Relaxed point defects in LiInSiO4 (Pnma)

Each is one defect in a periodic cell, named by the atoms that it adds and removes. Nearby atoms may have rearranged, and its site needn't be the most stable one. Unless it was free, the lattice is the bulk crystal's, which may come from another functional.

One interstitial In atom (In17Li16O64Si16, charge +2, atomic moments summing to 0.7 μB), loosely relaxed in r2SCAN:
113
Lattice="0 -6.073 -9.6924 0 6.073 -9.6924 10.4929 -6.073 0" pbc="T T T"
O 1.687 -0.274 -18.087
Si 0.885 -1.535 -17.367
Li 5.231 -3.07 -16.974
Si 9.568 -4.586 -16.616
O 8.762 -5.853 -15.906
O 8.792 -3.313 -15.873
O 0.551 1.481 -15.944
O 6.254 -1.566 -15.784
O 0.951 -1.538 -15.761
O 3.53 -3.292 -15.682
O 3.537 0.24 -15.69
O 5.796 -4.593 -15.577
Si 4.298 -4.563 -14.973
In 2.838 -1.503 -14.73
Li 10.473 -6.086 -14.57
Li 10.477 -3.064 -14.573
In 7.608 -4.57 -14.526
Si 6.146 -1.542 -14.186
O 4.636 -1.462 -13.595
O 6.942 -6.392 -13.493
O 9.431 -4.605 -13.383
O 6.907 -2.824 -13.436
O 4.198 -4.532 -13.332
O 1.678 -0.231 -13.27
O 9.93 -7.621 -13.181
O 1.74 -2.758 -13.236
Si 0.921 -1.499 -12.522
In 2.227 -4.546 -12.251
Li 4.62 -2.624 -12.175
Li 5.223 0.077 -12.214
In 2.322 1.508 -12.247
In 5.169 -6.153 -12.143
In 8.205 -1.41 -12.072
In 8.196 -7.65 -12.029
Si 9.502 -4.578 -11.779
Li 6.74 -3.417 -11.663
O 0.536 -4.547 -11.069
O 8.586 -3.343 -11.116
O 0.491 1.563 -11.129
O 8.755 -9.377 -10.996
O 8.729 -5.846 -11.016
O 6.234 -1.678 -10.985
O 6.253 -7.63 -10.917
O 0.98 -1.49 -10.916
O 0.992 4.527 -10.912
O 3.477 -5.795 -10.77
O 3.485 -3.277 -10.801
O 3.517 0.224 -10.845
O 3.541 2.761 -10.835
O 5.805 1.461 -10.745
O 5.777 -4.609 -10.637
Si 4.311 1.481 -10.099
Si 4.247 -4.501 -10.005
In 2.825 -1.487 -9.78
Li 10.449 -9.129 -9.679
Li 0.012 -0.009 -9.722
Li 10.473 -0.006 -9.692
Li 0.042 2.999 -9.694
In 7.579 1.488 -9.575
In 7.676 -4.647 -9.431
Si 6.147 -1.588 -9.362
Si 6.14 -7.642 -9.285
O 4.638 -7.606 -8.697
O 4.654 -1.567 -8.734
O 6.933 -0.315 -8.658
O 6.91 -8.911 -8.577
O 6.917 -6.376 -8.553
O 6.931 -2.85 -8.611
O 9.477 -10.644 -8.525
O 9.566 -4.569 -8.496
O 4.22 1.478 -8.492
O 4.203 -4.536 -8.424
O 1.665 -2.795 -8.393
O 9.905 -1.539 -8.356
O 1.654 -0.258 -8.387
O 1.671 3.258 -8.392
O 9.876 -7.607 -8.332
Si 0.862 -1.535 -7.669
In 2.312 -4.569 -7.378
In 2.337 1.5 -7.403
Li 5.215 -6.107 -7.255
Li 5.226 -3.069 -7.289
Li 5.225 -0.036 -7.335
In 8.134 -7.629 -7.155
In 8.145 -1.553 -7.224
Si 9.615 -4.574 -6.881
O 8.804 -5.846 -6.184
O 8.8 -3.309 -6.184
O 6.263 -1.586 -6.161
O 0.595 1.5 -6.213
O 0.941 -1.539 -6.063
O 3.541 -3.304 -5.987
O 3.525 0.225 -5.971
O 5.818 -4.581 -5.876
Si 4.32 -4.575 -5.249
In 2.829 -1.563 -5.042
Li 10.477 -3.016 -4.881
Li 0.007 -0.032 -4.878
In 7.622 -4.605 -4.785
Si 6.21 -1.637 -4.575
O 4.692 -1.6 -3.923
O 6.944 -6.355 -3.753
O 6.968 -2.847 -3.762
O 4.234 -4.571 -3.642
O 9.476 -4.59 -3.642
O 1.706 -2.815 -3.574
O 9.947 -7.611 -3.488
O 1.75 -0.286 -3.538
Si 0.939 -1.554 -2.826
Li 5.279 -3.252 -2.497
Si 9.549 -4.556 -2.038
O 8.784 -5.827 -1.293
In 2.84 -1.584 -0.098

O in place of one Li atom (In16Li15O65Si16, charge +1), loosely relaxed in r2SCAN:
112
Lattice="0 -6.073 -9.6924 0 6.073 -9.6924 10.4929 -6.073 0" pbc="T T T"
O 9.479 -4.811 -18.123
O 1.958 -0.295 -17.974
Si 1.119 -1.473 -17.276
Li 5.24 -3.041 -16.979
Si 9.594 -4.662 -16.429
O 8.784 -3.355 -15.929
O 0.613 1.428 -15.936
O 8.787 -5.91 -15.754
O 6.282 -1.54 -15.786
O 3.537 -3.282 -15.679
O 1.043 -1.55 -15.696
O 5.812 -4.558 -15.569
O 3.58 0.25 -15.641
Si 4.316 -4.547 -14.934
In 2.933 -1.517 -14.622
Li 0.026 -3.059 -14.519
In 7.55 -4.559 -14.391
Li 0.004 -0.05 -14.437
Si 6.191 -1.517 -14.179
O 4.707 -1.523 -13.525
O 6.912 -6.324 -13.409
O 9.457 -4.552 -13.368
O 6.974 -2.778 -13.434
O 4.238 -4.541 -13.329
O 1.734 -2.775 -13.235
O 1.706 -0.254 -13.245
O 9.931 -7.591 -13.118
Si 0.937 -1.524 -12.497
In 2.351 1.524 -12.277
In 2.367 -4.557 -12.238
Li 5.241 -6.064 -12.1
Li 5.25 -3.016 -12.125
Li 5.244 0.007 -12.138
In 8.136 -7.59 -12.004
In 8.151 -1.507 -12.01
Si 9.558 -4.556 -11.76
O 0.576 -4.481 -11.177
O 0.568 1.482 -11.149
O 8.815 -9.326 -10.968
O 8.778 -5.816 -11.016
O 8.809 -3.277 -11.014
O 6.257 -7.613 -10.937
O 1.029 -1.51 -10.893
O 6.274 -1.499 -10.92
O 1.059 4.454 -10.913
O 3.576 -5.794 -10.82
O 3.566 -3.266 -10.815
O 3.498 0.243 -10.826
O 5.737 1.52 -10.754
O 3.487 2.781 -10.82
O 5.851 -4.53 -10.718
Si 4.358 -4.527 -10.083
Si 4.257 1.514 -10.09
In 2.907 -7.559 -9.868
Li 0.131 -2.985 -9.867
Li 0.184 2.944 -9.856
In 2.904 -1.516 -9.809
Li 0.03 -0.024 -9.757
In 7.511 1.524 -9.709
In 7.622 -4.55 -9.583
Si 6.174 -7.613 -9.333
Si 6.182 -1.496 -9.32
O 9.898 -0.094 -9.049
O 4.68 -7.627 -8.707
O 4.689 -1.497 -8.682
O 6.972 -8.89 -8.61
O 6.958 -6.343 -8.602
O 6.976 -2.756 -8.571
O 6.972 -0.224 -8.578
O 4.287 -4.524 -8.476
O 9.501 -4.503 -8.519
O 4.187 1.511 -8.483
O 1.703 -2.811 -8.402
O 1.679 -0.271 -8.392
O 1.578 3.27 -8.396
O 9.908 -7.663 -8.306
O 9.966 -1.164 -8.115
Si 0.906 -1.549 -7.666
In 2.423 -4.521 -7.381
In 2.333 1.5 -7.386
Li 5.258 -6.076 -7.287
Li 5.207 -3.038 -7.288
Li 5.174 0.013 -7.291
In 8.138 -7.585 -7.182
In 7.967 -1.534 -7.048
Si 9.583 -4.535 -6.914
O 0.571 1.51 -6.254
O 8.777 -5.793 -6.196
O 8.826 -3.236 -6.197
O 0.999 -1.55 -6.061
O 3.564 -3.284 -5.963
O 6.14 -1.507 -6.032
O 3.53 0.253 -5.969
O 5.846 -4.536 -5.868
Si 4.357 -4.552 -5.224
In 2.88 -1.516 -4.971
Li 0.02 -2.999 -4.818
Li 0.007 0.02 -4.843
In 7.616 -4.553 -4.733
Si 6.111 -1.522 -4.419
O 6.964 -6.323 -3.765
O 4.628 -1.528 -3.78
O 9.49 -4.489 -3.692
O 6.943 -2.782 -3.739
O 4.251 -4.548 -3.621
O 1.679 -2.801 -3.595
O 1.717 -0.261 -3.539
O 9.928 -7.575 -3.445
Si 0.932 -1.53 -2.814
Li 5.207 -3.046 -2.421
Si 9.575 -4.519 -2.077
O 8.628 -5.716 -1.462

O in place of one Li atom (In16Li15O65Si16, charge -1), loosely relaxed in r2SCAN:
112
Lattice="0 -6.073 -9.6924 0 6.073 -9.6924 10.4929 -6.073 0" pbc="T T T"
O 1.767 -0.269 -18.022
Si 0.895 -1.499 -17.358
Li 5.238 -3.032 -16.983
Si 9.558 -4.52 -16.547
O 0.57 1.545 -15.938
O 8.787 -5.811 -15.836
O 8.791 -3.264 -15.756
O 6.227 -1.543 -15.79
O 3.569 -3.284 -15.671
O 0.991 -1.502 -15.74
O 5.833 -4.586 -15.593
Si 4.346 -4.559 -14.951
In 2.878 -1.485 -14.707
Li 0.019 -3.012 -14.542
Li 0.018 -0.003 -14.544
Li 0.002 3.034 -14.525
In 7.588 -4.595 -14.418
Si 6.126 -1.536 -14.188
O 4.643 -1.502 -13.545
O 6.962 -6.353 -13.397
O 6.872 -2.835 -13.446
O 4.293 -4.561 -13.341
O 9.453 -4.594 -13.317
O 1.793 -2.712 -13.282
O 1.686 -0.198 -13.277
O 9.949 -7.63 -13.097
Si 0.972 -1.492 -12.502
In 2.449 -4.528 -12.291
In 2.356 1.54 -12.23
Li 5.292 -6.094 -12.078
Li 5.226 -3.012 -12.099
In 8.085 -1.674 -12.066
Li 5.24 -0.013 -12.108
In 8.162 -7.635 -11.97
Si 9.576 -4.604 -11.715
O 0.783 -4.035 -11.22
O 0.576 1.503 -11.101
O 8.797 -9.416 -10.967
O 8.806 -5.868 -10.968
O 8.78 -3.339 -10.986
O 8.219 0.088 -11.009
O 6.279 -7.599 -10.898
O 6.17 -1.596 -10.911
O 1.077 -1.366 -10.905
O 1.107 4.369 -10.929
O 3.559 -5.81 -10.822
O 3.621 -3.268 -10.821
O 3.557 0.257 -10.812
O 3.555 2.792 -10.807
O 5.851 -4.605 -10.698
O 5.819 1.537 -10.683
Si 4.351 -4.555 -10.076
Si 4.324 1.526 -10.069
In 2.863 -7.57 -9.803
In 2.897 -1.521 -9.816
Li 10.484 -2.922 -9.73
Li 0.049 0.016 -9.693
Li 10.483 -9.166 -9.57
In 7.616 -4.568 -9.543
In 7.595 1.515 -9.521
Si 6.164 -7.587 -9.294
Si 6.136 -1.536 -9.304
O 4.663 -7.58 -8.686
O 6.929 -2.8 -8.566
O 4.647 -1.527 -8.646
O 6.933 -8.852 -8.548
O 6.945 -6.325 -8.55
O 9.473 -4.582 -8.465
O 4.246 -4.548 -8.472
O 6.893 -0.268 -8.538
O 4.224 1.519 -8.462
O 9.402 -10.484 -8.432
O 1.71 -2.769 -8.373
O 1.708 -0.232 -8.377
O 1.697 3.293 -8.377
O 9.927 -7.577 -8.265
O 9.887 -1.605 -8.23
Si 0.932 -1.496 -7.643
In 2.35 -4.557 -7.396
In 2.342 1.542 -7.389
Li 5.234 -6.069 -7.276
Li 5.254 -3.039 -7.258
Li 5.231 -0.014 -7.295
In 8.142 -7.601 -7.133
In 8.13 -1.523 -7.15
Si 9.568 -4.557 -6.861
O 0.573 1.525 -6.232
O 8.804 -5.838 -6.117
O 8.772 -3.305 -6.119
O 3.572 -5.805 -5.979
O 3.564 -3.281 -5.97
O 1.02 -1.492 -6.038
O 6.268 -1.539 -6.041
O 3.532 0.251 -5.957
O 5.848 -4.549 -5.834
Si 4.346 -4.544 -5.224
In 2.894 -1.523 -4.958
Li 0.018 -0.004 -4.836
In 7.631 -4.581 -4.67
Si 6.173 -1.545 -4.438
O 6.945 -6.376 -3.77
O 4.675 -1.525 -3.815
O 6.949 -2.81 -3.69
O 4.244 -4.548 -3.62
O 9.53 -4.535 -3.619
O 1.698 -2.8 -3.612
O 1.676 -0.249 -3.508
O 9.909 -7.659 -3.439
Si 0.915 -1.556 -2.805
Li 5.257 -3.053 -2.387
Si 9.805 -4.411 -2.035
O 9.709 -5.847 -1.211

O in place of one Li atom (In16Li15O65Si16, charge -3), loosely relaxed in r2SCAN:
112
Lattice="0 -6.073 -9.6924 0 6.073 -9.6924 10.4929 -6.073 0" pbc="T T T"
Si 0.968 -1.437 -17.348
Li 5.141 -3.004 -17.033
O 2.718 -1.152 -17.003
Si 9.535 -4.498 -16.574
O 8.728 -5.753 -15.854
O 0.537 1.568 -15.947
O 8.778 -3.224 -15.789
O 6.197 -1.513 -15.807
O 0.68 -1.495 -15.693
O 5.803 -4.552 -15.563
O 3.49 -3.361 -15.646
Si 4.305 -4.586 -14.939
In 2.782 -1.455 -14.895
Li 10.442 -6.098 -14.58
In 7.579 -4.516 -14.429
Si 6.08 -1.501 -14.199
O 4.579 -1.504 -13.611
O 6.972 -6.289 -13.429
O 6.877 -2.761 -13.441
O 4.233 -4.593 -13.327
O 9.45 -4.545 -13.349
O 1.748 -2.755 -13.285
O 1.708 -0.205 -13.253
O 9.95 -7.586 -13.121
Si 0.975 -1.5 -12.534
In 2.346 -4.547 -12.268
Li 5.176 -3.014 -12.155
In 2.362 1.561 -12.244
Li 5.247 -6.08 -12.125
Li 5.225 0.069 -12.142
In 8.179 -7.593 -12.026
In 8.12 -1.51 -12.037
Si 9.567 -4.551 -11.747
O 0.571 -4.451 -11.222
O 0.565 1.501 -11.137
O 8.769 -9.367 -11.036
O 6.317 -7.585 -10.99
O 8.784 -5.816 -11.015
O 8.759 -3.287 -11.029
O 1.059 4.41 -10.985
O 1.062 -1.496 -10.926
O 6.24 -1.523 -10.935
O 3.515 -5.831 -10.827
O 3.555 -3.289 -10.819
O 3.554 0.266 -10.82
O 3.505 2.817 -10.783
O 5.803 -4.578 -10.714
O 5.807 1.559 -10.701
Si 4.303 -4.582 -10.088
Si 4.305 1.559 -10.082
In 2.879 -1.521 -9.811
In 2.763 -7.526 -9.667
Li 10.472 -6.085 -9.682
Li 10.46 -2.88 -9.699
In 7.593 -4.55 -9.587
Li 0.079 -3.29 -9.627
In 7.623 1.492 -9.611
Si 6.22 -7.606 -9.387
Si 6.159 -1.523 -9.327
O 4.728 -7.642 -8.834
O 1.194 -6.135 -8.69
O 4.664 -1.52 -8.697
O 6.979 -8.862 -8.621
O 6.989 -6.345 -8.641
O 6.913 -2.8 -8.596
O 6.931 -0.255 -8.602
O 9.366 -10.466 -8.456
O 4.208 -4.609 -8.48
O 9.434 -4.643 -8.501
O 4.223 1.519 -8.473
O 1.505 3.191 -8.507
O 1.722 -2.831 -8.368
O 1.719 -0.273 -8.385
O 9.932 -7.598 -8.298
O 9.875 -1.703 -8.213
Si 0.931 -1.555 -7.666
In 2.284 -4.825 -7.449
In 2.305 1.579 -7.434
Li 4.884 -6.264 -7.301
Li 5.2 -3.051 -7.314
Li 5.233 -0.005 -7.288
In 8.122 -7.593 -7.192
In 8.178 -1.507 -7.157
Si 9.54 -4.576 -6.901
O 0.539 1.495 -6.263
O 8.774 -5.861 -6.153
O 8.716 -3.347 -6.164
O 0.986 -1.504 -6.06
O 6.301 -1.462 -6.085
O 3.652 -3.106 -6.008
O 3.551 0.224 -6.007
O 5.822 -4.479 -5.838
O 3.45 -5.556 -5.734
Si 4.346 -4.347 -5.176
In 2.882 -1.484 -4.992
Li 10.481 -6.072 -4.884
Li 0.026 -3.026 -4.901
Li 10.442 -2.983 -4.902
In 7.585 -4.557 -4.738
Si 6.189 -1.476 -4.482
O 6.878 -6.319 -3.759
O 6.975 -2.744 -3.76
O 4.697 -1.452 -3.85
O 9.459 -4.554 -3.694
O 1.678 -2.804 -3.651
O 4.299 -4.342 -3.558
O 1.685 -0.256 -3.579
O 9.904 -7.597 -3.48
Si 0.917 -1.548 -2.856
Li 5.231 -2.963 -2.399
Si 9.562 -4.557 -2.08
O 8.691 -5.79 -1.419

O in place of one Li atom (In16Li15O65Si16, charge -2, atomic moments summing to 0.9 μB), loosely relaxed in r2SCAN:
112
Lattice="0 -6.073 -9.6924 0 6.073 -9.6924 10.4929 -6.073 0" pbc="T T T"
O 1.245 -0.043 -18.249
Si 0.915 -1.504 -17.345
O 2.664 -1.07 -17.197
Li 5.21 -3.036 -17.043
Si 9.545 -4.509 -16.569
O 8.739 -5.771 -15.854
O 0.543 1.55 -15.919
O 8.782 -3.237 -15.795
O 6.21 -1.504 -15.809
O 3.495 -3.291 -15.695
O 0.754 -1.546 -15.695
O 5.789 -4.525 -15.575
Si 4.289 -4.535 -14.954
In 2.786 -1.449 -14.85
Li 10.43 -6.105 -14.567
In 7.571 -4.52 -14.436
Si 6.09 -1.501 -14.201
O 4.586 -1.508 -13.612
O 6.956 -6.29 -13.433
O 9.441 -4.544 -13.351
O 6.882 -2.76 -13.442
O 4.213 -4.554 -13.344
O 1.732 -2.757 -13.279
O 1.699 -0.215 -13.263
O 9.936 -7.58 -13.136
Si 0.953 -1.503 -12.531
In 2.336 -4.547 -12.262
In 2.353 1.547 -12.25
Li 5.24 -6.081 -12.125
Li 5.185 -3.018 -12.145
Li 5.238 0.045 -12.134
In 8.172 -7.597 -12.027
In 8.118 -1.51 -12.033
Si 9.558 -4.551 -11.749
O 0.577 -4.47 -11.19
O 0.56 1.501 -11.141
O 8.785 -9.362 -11.028
O 6.31 -7.599 -10.986
O 8.778 -5.818 -11.015
O 8.761 -3.285 -11.022
O 1.066 4.442 -10.956
O 1.044 -1.498 -10.924
O 6.23 -1.53 -10.935
O 3.507 -5.845 -10.809
O 3.542 -3.3 -10.814
O 3.554 0.255 -10.833
O 3.525 2.787 -10.805
O 5.794 -4.586 -10.71
O 5.821 1.536 -10.701
Si 4.296 -4.586 -10.081
Si 4.321 1.532 -10.086
In 2.877 -1.52 -9.824
In 2.822 -7.602 -9.737
Li 10.471 -6.069 -9.698
Li 0.036 -3.202 -9.662
Li 10.426 -2.885 -9.719
In 7.586 -4.556 -9.587
In 7.643 1.482 -9.602
Si 6.228 -7.622 -9.382
Si 6.149 -1.526 -9.327
O 4.738 -7.671 -8.811
O 4.653 -1.527 -8.694
O 6.995 -8.873 -8.616
O 6.976 -6.349 -8.632
O 6.91 -2.799 -8.592
O 6.922 -0.258 -8.597
O 9.414 -10.492 -8.458
O 4.198 -4.603 -8.472
O 9.426 -4.619 -8.5
O 4.215 1.51 -8.48
O 1.488 3.184 -8.512
O 1.705 -2.807 -8.378
O 1.71 -0.265 -8.403
O 9.921 -7.58 -8.301
O 9.856 -1.646 -8.23
Si 0.917 -1.53 -7.669
In 2.327 -4.637 -7.366
In 2.299 1.559 -7.444
Li 4.995 -6.213 -7.331
Li 5.223 -3.034 -7.293
Li 5.228 0.007 -7.289
In 8.125 -7.593 -7.181
In 8.146 -1.513 -7.157
Si 9.537 -4.571 -6.899
O 0.54 1.488 -6.27
O 8.734 -3.326 -6.159
O 8.77 -5.85 -6.148
O 0.991 -1.505 -6.063
O 6.267 -1.464 -6.087
O 3.591 -3.167 -5.998
O 3.523 0.268 -6.002
O 3.514 -5.638 -5.795
O 5.831 -4.452 -5.841
Si 4.354 -4.396 -5.182
In 2.877 -1.474 -4.991
Li 10.472 -6.073 -4.869
Li 0.007 -3.029 -4.869
Li 10.448 -3.006 -4.881
In 7.597 -4.554 -4.729
Si 6.176 -1.481 -4.482
O 4.68 -1.466 -3.856
O 6.88 -6.317 -3.757
O 6.964 -2.748 -3.759
O 9.471 -4.552 -3.683
O 4.285 -4.387 -3.571
O 1.688 -2.795 -3.626
O 1.687 -0.253 -3.571
O 9.911 -7.6 -3.461
Si 0.923 -1.539 -2.837
Li 5.244 -2.99 -2.41
Si 9.571 -4.562 -2.067
O 8.695 -5.794 -1.411

O in place of one Si atom (In16Li16O65Si15, charge -2), loosely relaxed in r2SCAN:
112
Lattice="0 -6.073 -9.6924 0 6.073 -9.6924 10.4929 -6.073 0" pbc="T T T"
O 1.608 -0.209 -18.125
Si 0.884 -1.48 -17.343
Li 5.176 -2.999 -16.958
Si 9.578 -4.559 -16.575
O 3.418 -0.052 -16.014
O 0.557 1.519 -15.919
O 8.779 -5.826 -15.849
O 8.773 -3.298 -15.85
O 6.276 -1.534 -15.751
O 3.532 -3.289 -15.651
O 0.877 -1.541 -15.738
O 5.81 -4.567 -15.555
Si 4.315 -4.548 -14.923
In 2.906 -1.449 -14.717
Li 0.013 -3.011 -14.571
Li 0.027 -0.008 -14.578
In 7.593 -4.567 -14.43
Si 6.169 -1.523 -14.147
O 4.688 -1.549 -13.5
O 6.958 -6.335 -13.425
O 6.961 -2.806 -13.422
O 9.472 -4.564 -13.338
O 4.25 -4.544 -13.314
O 1.724 -2.776 -13.253
O 1.696 -0.233 -13.252
O 9.929 -7.603 -13.13
Si 0.942 -1.515 -12.516
In 2.372 -4.56 -12.254
In 2.433 1.507 -12.286
Li 5.227 -6.073 -12.151
Li 5.242 -3.048 -12.151
Li 5.307 -0.06 -12.085
In 8.151 -7.583 -12.003
In 8.177 -1.544 -12.01
Si 9.607 -4.563 -11.738
O 0.585 -4.559 -11.127
O 0.616 1.514 -11.136
O 8.792 -9.371 -11.004
O 8.822 -5.827 -10.992
O 8.826 -3.299 -10.99
O 6.29 -7.589 -10.909
O 1.025 -1.511 -10.912
O 6.318 -1.535 -10.925
O 1.041 4.536 -10.919
O 3.565 -5.828 -10.826
O 5.847 -4.56 -10.771
O 3.564 -3.294 -10.826
O 3.544 0.236 -10.805
O 3.535 2.781 -10.78
O 5.822 1.506 -10.642
Si 4.362 -4.561 -10.094
Si 4.308 1.505 -10.051
In 2.878 -7.56 -9.76
In 2.869 -1.569 -9.757
Li 0.025 -6.042 -9.671
Li 0.007 -3.066 -9.686
Li 0.005 -0.032 -9.688
Li 0.009 3.056 -9.687
In 7.596 -4.56 -9.587
In 7.613 1.515 -9.555
Si 6.176 -7.59 -9.303
Si 6.194 -1.52 -9.323
O 4.682 -7.64 -8.7
O 4.695 -1.452 -8.746
O 6.968 -8.854 -8.574
O 6.952 -6.318 -8.578
O 6.949 -2.797 -8.581
O 6.983 -0.267 -8.575
O 9.472 -10.632 -8.489
O 4.333 -4.559 -8.507
O 9.467 -4.552 -8.483
O 1.56 -2.849 -8.467
O 1.693 -0.288 -8.362
O 4.2 1.506 -8.447
O 1.688 3.307 -8.361
O 9.873 -7.566 -8.318
O 9.882 -1.535 -8.315
Si 0.879 -1.572 -7.657
In 2.326 1.515 -7.367
Li 5.147 -0.068 -7.268
In 2.504 -4.529 -7.198
Li 5.091 -3.042 -7.236
In 8.132 -7.595 -7.148
Li 5.065 -6.08 -7.119
In 8.13 -1.526 -7.144
Si 9.54 -4.558 -6.876
O 3.403 -2.801 -6.532
O 0.539 1.507 -6.242
O 8.734 -5.811 -6.148
O 8.753 -3.296 -6.139
O 6.264 -1.557 -6.05
O 0.859 -1.511 -6.05
O 3.516 0.277 -5.954
O 5.689 -4.711 -5.597
In 2.907 -1.58 -5.056
Li 0.014 -3.035 -4.886
Li 0.015 -0.039 -4.879
O 4.67 -4.04 -4.819
In 7.585 -4.557 -4.667
Si 6.14 -1.537 -4.446
O 4.659 -1.458 -3.8
O 7.003 -6.37 -3.703
O 6.95 -2.777 -3.688
O 9.479 -4.562 -3.649
O 1.736 -2.813 -3.573
O 1.728 -0.268 -3.569
O 9.952 -7.616 -3.444
O 4.483 -4.59 -3.437
Si 0.965 -1.539 -2.832
Li 5.289 -3.035 -2.359
Si 9.579 -4.562 -2.046
O 8.801 -5.828 -1.308

O in place of one Si atom (In16Li16O65Si15, charge -4), loosely relaxed in r2SCAN:
112
Lattice="0 -6.073 -9.6924 0 6.073 -9.6924 10.4929 -6.073 0" pbc="T T T"
Li 10.465 -6.069 -19.297
O 1.618 -0.224 -18.066
Si 0.879 -1.484 -17.282
Li 5.191 -2.993 -16.905
Si 9.538 -4.617 -16.557
O 3.523 -0.065 -15.956
O 8.702 -5.875 -15.871
O 0.516 1.45 -15.891
O 8.757 -3.328 -15.837
O 6.277 -1.583 -15.738
O 0.913 -1.533 -15.677
O 3.503 -3.307 -15.589
O 5.787 -4.553 -15.489
Si 4.286 -4.566 -14.87
In 2.901 -1.431 -14.663
Li 10.486 -6.128 -14.524
Li 0.022 -3.018 -14.528
Li 0.008 2.992 -14.55
In 7.589 -4.586 -14.409
Si 6.154 -1.538 -14.137
O 4.672 -1.61 -13.503
O 6.933 -6.334 -13.369
O 6.957 -2.802 -13.387
O 4.224 -4.569 -13.262
O 9.462 -4.649 -13.335
O 1.687 -2.831 -13.211
O 1.654 -0.304 -13.215
O 9.899 -7.65 -13.063
Si 0.918 -1.568 -12.463
In 2.44 1.491 -12.286
In 2.331 -4.588 -12.214
Li 5.15 0.093 -12.201
Li 5.214 -6.111 -12.087
Li 5.159 -3.003 -12.125
In 8.115 -7.595 -11.959
In 8.086 -1.555 -11.93
Si 9.594 -4.618 -11.725
O 0.533 -4.59 -11.096
O 0.612 1.426 -11.146
O 8.76 -9.382 -10.97
O 8.852 -3.326 -11.044
O 6.129 -1.282 -11.043
O 6.256 -7.61 -10.902
O 8.79 -5.845 -10.943
O 1.019 -1.579 -10.859
O 0.975 4.557 -10.863
O 3.56 -5.846 -10.82
O 3.517 -3.31 -10.815
O 5.83 -4.512 -10.677
O 3.494 0.206 -10.616
O 5.763 1.607 -10.595
O 3.425 2.795 -10.638
Si 4.322 -4.562 -10.067
Si 4.259 1.528 -9.994
In 2.845 -7.55 -9.707
In 2.885 -1.595 -9.689
Li 0.019 -0.028 -9.671
Li 0.023 -3.093 -9.647
Li 10.439 -3.007 -9.648
In 7.566 1.539 -9.534
In 7.573 -4.501 -9.417
Si 6.186 -1.367 -9.43
Si 6.169 -7.619 -9.296
O 7.423 -2.378 -9.142
O 4.682 -7.622 -8.676
O 4.773 -1.696 -8.72
O 7.007 -6.389 -8.607
O 9.454 -10.642 -8.473
O 6.941 -8.872 -8.526
O 4.199 -4.606 -8.495
O 6.766 -0.104 -8.516
O 9.559 -4.519 -8.44
O 1.595 -2.866 -8.386
O 4.206 1.508 -8.372
O 9.884 -7.599 -8.294
O 1.699 -0.315 -8.295
O 1.665 3.299 -8.295
O 9.882 -1.496 -8.232
Si 0.876 -1.595 -7.611
O 6.8 -3.812 -7.447
In 2.347 1.502 -7.335
Li 5.123 -6.004 -7.189
Li 5.032 -3.098 -7.171
In 8.038 -1.671 -7.177
Li 5.238 -0.039 -7.198
In 8.132 -7.582 -7.128
In 2.491 -4.585 -7.105
Si 9.611 -4.542 -6.827
O 6.174 -4.558 -6.331
O 3.433 -2.956 -6.292
O 0.609 1.465 -6.18
O 8.827 -5.826 -6.139
O 8.945 -3.249 -6.032
O 0.847 -1.556 -6.005
O 6.231 -1.456 -6.02
O 3.509 0.238 -5.886
In 2.872 -1.624 -4.943
Li 10.463 -6.128 -4.844
In 7.547 -4.554 -4.753
Si 6.123 -1.52 -4.423
O 6.948 -6.33 -3.777
O 4.651 -1.472 -3.763
O 6.933 -2.79 -3.732
O 9.414 -4.59 -3.611
O 1.598 -2.804 -3.525
O 1.677 -0.277 -3.517
O 9.859 -7.559 -3.385
O 4.273 -4.567 -3.364
Si 0.871 -1.53 -2.777
Li 5.141 -3.166 -2.495
Si 9.523 -4.587 -2.014
O 8.74 -5.839 -1.256
